Relaxed structures: Fm-3m KF(100) on C2/c K2PaF7(11-1)

4 cells of KF(100) on 1 of K2PaF7(11-1), with [01-1] along [1-10]; the film is strained by +4.6% and −1.0% in the plane and −0.4% along its normal. The learned potential PET-MAD placed the film on the substrate, for up to three pairs of terminations. DFT then relaxed up to 6 Å on each side of the interface, with the rest of the substrate held and the rest of the film rigid, and the same atoms of each slab alone.

The interface (84 F, 44 K and 8 Pa atoms), relaxed in r2SCAN+rVV10:
136
Lattice="7.5545 0 0 -0.4134 7.6316 0 0 0 51.84" pbc="T T F"
F 4.287 6.235 6.518
K 4.046 1.596 7.276
F 5.423 3.893 7.549
F 6.313 0.348 7.678
F -0.166 5.645 7.952
Pa 5.31 5.954 8.347
F 3.152 4.704 8.82
F 2.118 2.27 8.935
F 3.69 7.2 9.112
K 7.053 2.423 9.179
F 4.568 2.077 9.828
K 1.288 6.794 9.917
F 6.252 6.894 10.11
F 5.32 4.502 10.174
F 0.99 4.173 10.473
Pa 3.043 3.405 10.626
F 2.31 1.35 11.318
F 3.141 5.39 11.562
K 4.892 0.185 11.79
F 7.223 1.72 11.81
F 4.361 2.974 12.322
K 6.694 4.5 12.391
F 0.48 6.922 12.584
F 1.75 3.325 12.834
Pa 1.004 1.268 13.493
F 3.026 0.514 13.604
F 6.392 0.196 13.994
F 4.934 5.459 14.128
K 2.329 5.5 14.271
F 7.086 2.596 14.353
K 4.572 2.233 15.05
F -0.184 5.137 14.968
F 1.968 2.274 15.194
F 0.509 7.537 15.327
F 3.875 7.219 15.717
Pa 5.898 6.465 15.828
F 5.151 4.408 16.487
F 6.422 0.811 16.737
K 0.251 3.242 16.902
F 2.566 4.761 16.963
F -0.314 6.005 17.482
K 2.001 7.524 17.542
F 3.797 2.322 17.707
F 4.655 6.358 17.957
Pa 3.908 4.3 18.617
F 5.93 3.546 18.727
F 1.742 3.229 19.118
F 0.697 0.86 19.251
K 5.647 0.901 19.395
F 2.436 5.628 19.476
F 3.133 0.538 20.092
K -0.078 5.265 20.174
F 4.872 5.306 20.317
F 3.827 2.938 20.451
F 7.193 2.62 20.841
Pa 1.661 1.866 20.951
F 0.501 7.44 21.611
F 1.8 3.827 21.888
F 5.875 0.108 22.143
K 3.185 6.285 22.051
F 2.983 1.348 22.595
K 5.222 2.916 22.725
F 6.675 5.384 22.864
F 0.39 1.777 23.045
Pa 6.899 7.342 23.739
F 1.351 6.537 23.951
F 4.245 5.791 24.485
F 5.697 0.82 24.616
K 0.938 3.942 24.656
F 3.428 3.305 24.811
F 6.001 3.527 25.073
K 3.283 0.625 25.356
F 0.715 0.884 25.369
F 6.607 6.169 25.523
Pa 4.531 4.548 26.306
F 2.435 4.77 26.783
F 4.391 6.624 27.038
K 6.415 1.009 27.134
F 4.284 2.53 27.141
F 6.367 4.406 27.418
F 4.244 4.622 28.868
F 0.616 0.86 29.149
K 2.398 6.525 29.102
K 2.472 2.735 29.162
K 6.211 6.352 29.341
F 4.796 0.743 29.422
K 6.286 2.898 29.508
F 0.68 4.625 29.596
K 0.756 0.791 31.872
K 4.554 0.794 31.939
F 2.573 2.684 31.887
K 4.267 4.643 31.919
F 2.361 6.547 31.891
F 6.117 6.471 31.946
F 6.287 2.771 32.016
K 0.608 4.625 32.04
F 0.753 0.802 34.576
F 4.531 0.802 34.576
K 2.539 2.71 34.576
K 6.316 2.71 34.576
F 0.547 4.618 34.576
F 4.324 4.618 34.576
K 2.332 6.526 34.576
K 6.109 6.526 34.576
K 0.753 0.802 37.205
K 4.531 0.802 37.205
F 2.539 2.71 37.205
F 6.316 2.71 37.205
K 0.547 4.618 37.205
K 4.324 4.618 37.205
F 2.332 6.526 37.205
F 6.109 6.526 37.205
F 0.753 0.802 39.833
F 4.531 0.802 39.833
K 2.539 2.71 39.833
K 6.316 2.71 39.833
F 0.547 4.618 39.833
F 4.324 4.618 39.833
K 2.332 6.526 39.833
K 6.109 6.526 39.833
K 0.763 0.809 42.465
K 4.54 0.809 42.465
F 2.541 2.716 42.477
F 6.318 2.716 42.477
K 0.556 4.625 42.465
K 4.333 4.625 42.465
F 2.334 6.532 42.477
F 6.111 6.532 42.477
F 0.754 0.8 45.075
F 4.531 0.8 45.075
K 2.539 2.71 45.097
K 6.316 2.71 45.097
F 0.547 4.616 45.075
F 4.325 4.616 45.075
K 2.332 6.525 45.097
K 6.109 6.525 45.097

The strained slab of Fm-3m KF(100) alone (28 F and 28 K atoms), relaxed in r2SCAN+rVV10:
56
Lattice="7.5545 0 0 -0.4134 7.6316 0 0 0 28.8" pbc="T T F"
F 0.718 0.77 6.527
F 4.495 0.77 6.527
K 2.503 2.678 6.508
K 6.281 2.678 6.508
F 0.511 4.586 6.527
F 4.289 4.586 6.527
K 2.297 6.494 6.508
K 6.074 6.494 6.508
K 0.718 0.771 9.143
K 4.495 0.771 9.143
F 2.503 2.679 9.134
F 6.28 2.679 9.134
K 0.511 4.586 9.143
K 4.289 4.586 9.143
F 2.296 6.495 9.134
F 6.074 6.495 9.134
F 0.718 0.77 11.771
F 4.496 0.77 11.771
K 2.504 2.678 11.771
K 6.281 2.678 11.771
F 0.512 4.586 11.771
F 4.289 4.586 11.771
K 2.297 6.494 11.771
K 6.074 6.494 11.771
K 0.718 0.77 14.4
K 4.496 0.77 14.4
F 2.504 2.678 14.4
F 6.281 2.678 14.4
K 0.512 4.586 14.4
K 4.289 4.586 14.4
F 2.297 6.494 14.4
F 6.074 6.494 14.4
F 0.718 0.77 17.029
F 4.496 0.77 17.029
K 2.504 2.678 17.029
K 6.281 2.678 17.029
F 0.512 4.586 17.029
F 4.289 4.586 17.029
K 2.297 6.494 17.029
K 6.074 6.494 17.029
K 0.728 0.777 19.66
K 4.505 0.777 19.66
F 2.506 2.685 19.672
F 6.283 2.685 19.672
K 0.521 4.593 19.66
K 4.298 4.593 19.66
F 2.299 6.501 19.672
F 6.076 6.501 19.672
F 0.719 0.769 22.27
F 4.496 0.769 22.27
K 2.504 2.678 22.292
K 6.281 2.678 22.292
F 0.512 4.585 22.27
F 4.289 4.585 22.27
K 2.297 6.494 22.292
K 6.074 6.494 22.292
